Relaxed structures from a DFT study of a vacancy of Si in SiGe (F-43m); an ordered alloy

They can include metastable forms, forms that only their symmetry keeps from distorting, and reference structures, such as a clean host or a free molecule. Many lattices were held, and may come from another functional. Learned potentials proposed many of the starting structures, and made any amorphous part.

A supercell with the defect (108 Ge and 107 Si atoms, charge -1, net moment 3 μB), relaxed in HSE06:
215
Lattice="-0.0001 0 -16.6403 16.6402 0 0.0001 0 -16.6402 0" pbc="T T T"
Si 1.386 -15.264 -15.264
Si 6.932 -15.254 -15.255
Si 12.482 -15.256 -15.255
Si 4.157 -12.478 -15.256
Si 9.706 -12.48 -15.255
Si 15.256 -12.481 -15.256
Si 1.387 -9.696 -15.264
Si 6.93 -9.704 -15.257
Si 12.481 -9.705 -15.255
Si 4.155 -6.928 -15.264
Si 9.705 -6.931 -15.257
Si 15.258 -6.93 -15.259
Si 1.387 -4.16 -15.266
Si 6.923 -4.161 -15.264
Si 12.49 -4.16 -15.264
Si 4.156 -1.391 -15.259
Si 9.708 -1.389 -15.256
Si 15.258 -1.391 -15.262
Ge 0.002 -13.872 -13.871
Ge 5.545 -13.867 -13.868
Ge 11.094 -13.868 -13.868
Ge 2.771 -11.089 -13.872
Ge 8.319 -11.092 -13.868
Ge 13.868 -11.093 -13.867
Ge 0.001 -8.318 -13.869
Ge 5.542 -8.316 -13.872
Ge 11.093 -8.318 -13.868
Ge 2.77 -5.544 -13.871
Ge 8.315 -5.545 -13.872
Ge 13.87 -5.547 -13.869
Ge 0.003 -2.776 -13.871
Ge 5.544 -2.774 -13.869
Ge 11.098 -2.775 -13.871
Ge 2.773 -0.003 -13.869
Ge 8.32 -0.001 -13.867
Ge 13.871 -0.004 -13.87
Si 4.158 -15.255 -12.48
Si 9.707 -15.255 -12.48
Si 15.256 -15.257 -12.48
Si 1.387 -12.48 -12.481
Si 6.932 -12.48 -12.481
Si 12.482 -12.481 -12.48
Si 4.157 -9.704 -12.482
Si 9.706 -9.705 -12.481
Si 15.256 -9.705 -12.48
Si 1.386 -6.931 -12.48
Si 6.93 -6.931 -12.482
Si 12.482 -6.931 -12.48
Si 4.157 -4.16 -12.48
Si 9.706 -4.161 -12.481
Si 15.256 -4.16 -12.48
Si 1.387 -1.389 -12.48
Si 6.931 -1.389 -12.48
Si 12.483 -1.389 -12.48
Ge 2.771 -13.871 -11.089
Ge 8.319 -13.868 -11.093
Ge 13.869 -13.868 -11.093
Ge 0.001 -11.09 -11.089
Ge 5.545 -11.093 -11.094
Ge 11.094 -11.093 -11.093
Ge 2.773 -8.317 -11.091
Ge 8.319 -8.318 -11.094
Ge 13.87 -8.317 -11.09
Ge 0.003 -5.544 -11.089
Ge 5.544 -5.547 -11.091
Ge 11.098 -5.545 -11.09
Ge 2.77 -2.777 -11.089
Ge 8.317 -2.775 -11.089
Ge 13.871 -2.775 -11.089
Ge 0.001 -0.005 -11.089
Ge 5.543 -0.003 -11.09
Ge 11.095 -0.002 -11.092
Si 1.388 -15.264 -9.697
Si 6.932 -15.256 -9.705
Si 12.483 -15.256 -9.705
Si 4.158 -12.481 -9.705
Si 9.707 -12.481 -9.705
Si 15.256 -12.481 -9.704
Si 1.386 -9.697 -9.698
Si 6.932 -9.705 -9.706
Si 12.482 -9.705 -9.705
Si 4.155 -6.929 -9.7
Si 9.707 -6.931 -9.705
Si 15.257 -6.929 -9.698
Si 1.386 -4.16 -9.694
Si 6.923 -4.159 -9.697
Si 12.49 -4.162 -9.697
Si 4.155 -1.39 -9.698
Si 9.707 -1.389 -9.704
Si 15.26 -1.394 -9.698
Ge 0.001 -13.871 -8.316
Ge 5.544 -13.87 -8.317
Ge 11.095 -13.868 -8.318
Ge 2.773 -11.091 -8.317
Ge 8.32 -11.093 -8.319
Ge 13.871 -11.091 -8.316
Ge 0.007 -8.3 -8.3
Ge 5.545 -8.318 -8.318
Ge 11.097 -8.316 -8.317
Ge 2.773 -5.546 -8.304
Ge 8.317 -5.546 -8.317
Ge 13.887 -5.539 -8.299
Ge 0.002 -2.777 -8.3
Ge 5.526 -2.78 -8.3
Ge 11.098 -2.774 -8.316
Ge 2.766 -0.021 -8.299
Ge 8.317 -0.004 -8.316
Ge 13.87 -0.004 -8.317
Si 4.156 -15.262 -6.93
Si 9.708 -15.257 -6.931
Si 15.26 -15.263 -6.927
Si 1.387 -12.48 -6.931
Si 6.931 -12.481 -6.931
Si 12.484 -12.481 -6.931
Si 4.156 -9.701 -6.929
Si 9.707 -9.704 -6.931
Si 15.258 -9.698 -6.929
Si 1.371 -6.891 -6.892
Si 6.927 -6.929 -6.929
Si 12.489 -6.929 -6.93
Si 9.707 -4.16 -6.931
Si 15.298 -4.18 -6.888
Si 4.117 -4.144 -6.891
Si 1.405 -1.432 -6.888
Si 6.925 -1.391 -6.929
Si 12.489 -1.393 -6.927
Ge 2.771 -13.871 -5.544
Ge 8.317 -13.871 -5.546
Ge 13.871 -13.872 -5.545
Ge 0.003 -11.089 -5.544
Ge 5.544 -11.091 -5.546
Ge 11.098 -11.09 -5.545
Ge 2.771 -8.305 -5.549
Ge 8.317 -8.318 -5.546
Ge 13.886 -8.301 -5.54
Ge 5.532 -5.545 -5.549
Ge 11.098 -5.544 -5.544
Ge 8.317 -2.776 -5.544
Ge 13.887 -2.775 -5.544
Ge 0.002 -0.02 -5.544
Ge 5.527 -0.02 -5.54
Ge 11.098 -0.004 -5.546
Ge 0.125 -5.427 -5.42
Ge 2.653 -2.899 -5.42
Si 1.387 -15.266 -4.16
Si 6.924 -15.263 -4.161
Si 12.491 -15.264 -4.158
Si 4.157 -12.48 -4.16
Si 9.707 -12.48 -4.159
Si 15.256 -12.481 -4.16
Si 1.387 -9.695 -4.16
Si 6.923 -9.696 -4.159
Si 12.489 -9.697 -4.16
Si 4.118 -6.89 -4.151
Si 9.707 -6.93 -4.16
Si 15.294 -6.892 -4.175
Si 6.922 -4.159 -4.16
Si 12.493 -4.16 -4.16
Si 4.118 -1.428 -4.175
Si 9.707 -1.389 -4.16
Si 15.301 -1.433 -4.139
Ge 2.656 -5.429 -2.89
Ge 0.13 -2.903 -2.895
Ge 0.003 -13.872 -2.776
Ge 5.544 -13.869 -2.774
Ge 11.098 -13.871 -2.776
Ge 2.77 -11.089 -2.776
Ge 8.315 -11.089 -2.776
Ge 13.87 -11.091 -2.774
Ge 5.525 -8.298 -2.783
Ge 11.095 -8.317 -2.774
Ge 16.638 -8.305 -2.775
Ge 8.316 -5.544 -2.776
Ge 13.882 -5.547 -2.773
Ge 5.532 -2.771 -2.775
Ge 11.098 -2.776 -2.776
Ge 2.774 -0.016 -2.773
Ge 8.318 -0.003 -2.774
Ge 13.889 -0.022 -2.781
Si 4.156 -15.259 -1.391
Si 9.708 -15.255 -1.389
Si 15.257 -15.262 -1.391
Si 1.387 -12.48 -1.39
Si 6.931 -12.478 -1.389
Si 12.482 -12.481 -1.389
Si 4.155 -9.696 -1.392
Si 9.705 -9.704 -1.389
Si 15.258 -9.701 -1.391
Si 1.396 -6.891 -1.429
Si 6.923 -6.928 -1.392
Si 12.486 -6.93 -1.391
Si 4.118 -4.169 -1.429
Si 9.707 -4.16 -1.39
Si 15.296 -4.145 -1.43
Si 1.372 -1.429 -1.43
Si 6.928 -1.391 -1.391
Si 12.489 -1.39 -1.391
Ge 2.773 -13.869 -0.003
Ge 8.32 -13.867 -0.002
Ge 13.87 -13.87 -0.003
Ge 0.001 -11.091 -0.003
Ge 5.542 -11.088 -0.005
Ge 11.093 -11.093 -0.002
Ge 2.764 -8.298 -0.022
Ge 8.315 -8.316 -0.004
Ge 13.869 -8.319 -0.002
Ge 5.525 -5.537 -0.022
Ge 11.096 -5.547 -0.003
Ge 16.638 -5.545 -0.015
Ge 2.772 -2.771 -0.015
Ge 8.318 -2.774 -0.002
Ge 13.888 -2.781 -0.021
Ge 0.007 -0.021 -0.021
Ge 5.545 -0.002 -0.002
Ge 11.098 -0.003 -0.004

A supercell with the defect (108 Ge and 107 Si atoms, charge -1, net moment 1 μB), relaxed in HSE06:
215
Lattice="-0.0001 0 -16.6403 16.6402 0 0.0001 0 -16.6402 0" pbc="T T T"
Ge 2.795 -13.826 -16.635
Ge 0.008 -11.092 -16.635
Ge 8.302 -8.332 -16.628
Si 12.481 -15.257 -15.254
Si 1.404 -15.233 -15.264
Si 6.932 -15.24 -15.257
Si 9.703 -12.479 -15.252
Si 15.255 -12.48 -15.255
Si 4.209 -12.398 -15.317
Si 1.416 -9.7 -15.277
Si 6.895 -9.748 -15.292
Si 12.479 -9.707 -15.254
Si 4.146 -6.996 -15.296
Si 9.7 -6.94 -15.259
Si 15.261 -6.938 -15.257
Si 1.395 -4.174 -15.26
Si 6.924 -4.178 -15.262
Si 12.481 -4.16 -15.256
Si 4.162 -1.385 -15.259
Si 9.701 -1.39 -15.256
Si 15.264 -1.383 -15.258
Ge 2.778 -16.632 -13.874
Ge 8.315 -16.638 -13.871
Ge 0.005 -13.865 -13.869
Ge 11.094 -13.869 -13.868
Ge 5.541 -13.834 -13.895
Ge 2.783 -11.1 -13.884
Ge 8.311 -11.089 -13.877
Ge 13.868 -11.094 -13.868
Ge 0.011 -8.327 -13.876
Ge 5.557 -8.333 -13.883
Ge 11.091 -8.32 -13.869
Ge 2.784 -5.576 -13.891
Ge 8.318 -5.552 -13.869
Ge 13.87 -5.548 -13.871
Ge 0.008 -2.778 -13.875
Ge 5.546 -2.781 -13.875
Ge 11.092 -2.774 -13.868
Ge 13.872 -0.002 -13.868
Si 9.706 -15.255 -12.481
Si 15.259 -15.253 -12.482
Si 4.166 -15.238 -12.496
Si 1.395 -12.478 -12.486
Si 6.936 -12.48 -12.484
Si 12.481 -12.481 -12.48
Si 4.161 -9.708 -12.491
Si 9.702 -9.708 -12.485
Si 15.257 -9.709 -12.483
Si 1.391 -6.938 -12.488
Si 6.928 -6.94 -12.487
Si 12.481 -6.935 -12.483
Si 4.16 -4.174 -12.495
Si 9.704 -4.162 -12.482
Si 15.258 -4.16 -12.485
Si 1.392 -1.385 -12.489
Si 6.931 -1.39 -12.486
Si 12.482 -1.387 -12.481
Ge 5.547 -16.636 -11.103
Ge 2.777 -13.867 -11.096
Ge 8.32 -13.869 -11.093
Ge 13.871 -13.867 -11.093
Ge 0.005 -11.094 -11.097
Ge 5.547 -11.093 -11.098
Ge 11.091 -11.094 -11.095
Ge 2.777 -8.323 -11.097
Ge 8.318 -8.32 -11.096
Ge 13.868 -8.32 -11.095
Ge 0.005 -5.548 -11.099
Ge 5.548 -5.549 -11.098
Ge 11.092 -5.548 -11.094
Ge 2.777 -2.776 -11.104
Ge 8.319 -2.774 -11.094
Ge 13.869 -2.774 -11.095
Ge 0.006 -0.001 -11.096
Ge 11.094 0 -11.093
Si 1.392 -15.254 -9.705
Si 6.933 -15.257 -9.707
Si 12.482 -15.252 -9.706
Si 4.162 -12.48 -9.707
Si 9.707 -12.481 -9.706
Si 15.259 -12.479 -9.705
Si 1.389 -9.706 -9.708
Si 6.932 -9.708 -9.707
Si 12.478 -9.707 -9.707
Si 4.16 -6.934 -9.708
Si 9.703 -6.935 -9.705
Si 15.255 -6.933 -9.71
Si 1.39 -4.157 -9.712
Si 6.931 -4.161 -9.706
Si 12.48 -4.161 -9.707
Si 4.161 -1.385 -9.71
Si 9.706 -1.387 -9.706
Si 15.257 -1.386 -9.707
Ge 2.779 -16.636 -8.313
Ge 0.008 -13.864 -8.316
Ge 5.548 -13.868 -8.319
Ge 11.094 -13.867 -8.317
Ge 2.776 -11.091 -8.319
Ge 8.319 -11.095 -8.319
Ge 13.866 -11.094 -8.321
Ge 0.001 -8.319 -8.322
Ge 5.545 -8.322 -8.319
Ge 11.09 -8.32 -8.317
Ge 2.773 -5.545 -8.323
Ge 8.315 -5.549 -8.315
Ge 13.868 -5.547 -8.32
Ge 0.004 -2.771 -8.319
Ge 5.547 -2.773 -8.316
Ge 11.092 -2.774 -8.319
Ge 8.319 -0.002 -8.316
Ge 13.869 0.001 -8.318
Si 9.705 -15.253 -6.93
Si 15.258 -15.251 -6.93
Si 4.163 -15.242 -6.922
Si 1.393 -12.475 -6.925
Si 6.932 -12.48 -6.931
Si 12.481 -12.479 -6.928
Si 4.161 -9.707 -6.927
Si 9.703 -9.709 -6.928
Si 15.251 -9.702 -6.937
Si 1.388 -6.931 -6.936
Si 6.93 -6.94 -6.925
Si 12.477 -6.933 -6.932
Si 4.16 -4.167 -6.926
Si 9.702 -4.16 -6.93
Si 15.255 -4.158 -6.933
Si 1.391 -1.383 -6.928
Si 6.93 -1.384 -6.925
Si 12.48 -1.386 -6.932
Ge 0.009 -16.63 -5.539
Ge 5.548 -16.631 -5.536
Ge 8.319 -13.865 -5.543
Ge 13.871 -13.865 -5.541
Ge 2.785 -13.842 -5.525
Ge 0 -11.089 -5.548
Ge 5.552 -11.091 -5.538
Ge 11.09 -11.095 -5.541
Ge 2.77 -8.316 -5.545
Ge 8.31 -8.327 -5.533
Ge 13.865 -8.319 -5.547
Ge 5.538 -5.569 -5.529
Ge 0.001 -5.547 -5.547
Ge 11.088 -5.547 -5.542
Ge 2.775 -2.775 -5.541
Ge 8.314 -2.778 -5.539
Ge 13.869 -2.771 -5.544
Ge 11.092 -0.001 -5.544
Si 12.482 -15.254 -4.156
Si 1.397 -15.237 -4.151
Si 9.701 -12.478 -4.151
Si 15.261 -12.475 -4.155
Si 1.392 -9.704 -4.155
Si 12.479 -9.706 -4.157
Si 9.699 -6.937 -4.154
Si 15.249 -6.929 -4.16
Si 1.393 -4.169 -4.154
Si 6.927 -4.174 -4.153
Si 12.475 -4.156 -4.158
Si 4.161 -1.384 -4.154
Si 9.699 -1.384 -4.155
Si 15.26 -1.384 -4.157
Si 6.925 -15.234 -4.146
Si 4.154 -12.431 -4.12
Si 6.909 -9.7 -4.128
Si 4.172 -6.984 -4.121
Ge 2.78 -16.631 -2.766
Ge 8.313 -16.632 -2.769
Ge 13.874 -16.637 -2.771
Ge 11.092 -13.867 -2.771
Ge 0.023 -13.841 -2.763
Ge 5.552 -13.829 -2.755
Ge 8.305 -11.1 -2.763
Ge 13.868 -11.091 -2.77
Ge 0 -8.314 -2.779
Ge 11.089 -8.323 -2.768
Ge 2.775 -5.571 -2.772
Ge 8.294 -5.576 -2.762
Ge 13.863 -5.543 -2.772
Ge 0.005 -2.774 -2.772
Ge 5.543 -2.78 -2.768
Ge 11.084 -2.775 -2.77
Ge 2.83 -10.98 -2.716
Ge 5.436 -8.459 -2.669
Si 4.162 -15.231 -1.385
Si 9.692 -15.237 -1.381
Si 15.266 -15.242 -1.387
Si 12.48 -12.48 -1.385
Si 1.427 -12.431 -1.392
Si 9.696 -9.707 -1.384
Si 15.261 -9.706 -1.386
Si 1.425 -6.983 -1.375
Si 6.89 -6.996 -1.399
Si 12.478 -6.934 -1.386
Si 4.16 -4.178 -1.386
Si 9.693 -4.174 -1.388
Si 15.261 -4.166 -1.387
Si 1.392 -1.384 -1.386
Si 6.929 -1.387 -1.385
Si 12.478 -1.385 -1.386
Si 6.87 -12.4 -1.339
Ge 5.369 -10.859 -0.179
Ge 2.874 -8.459 -0.108
Ge 0.013 -16.629 0
Ge 5.544 -16.63 -0.003
Ge 11.085 -16.635 -0.001
Ge 13.869 -13.868 0
Ge 8.293 -13.832 -0.007
Ge 11.09 -11.092 0
Ge 13.868 -8.322 -0.001
Ge 0.018 -5.567 -0.01
Ge 5.542 -5.58 -0.003
Ge 11.089 -5.549 0.001
Ge 2.778 -2.778 -0.004
Ge 8.313 -2.783 0
Ge 13.872 -2.772 0
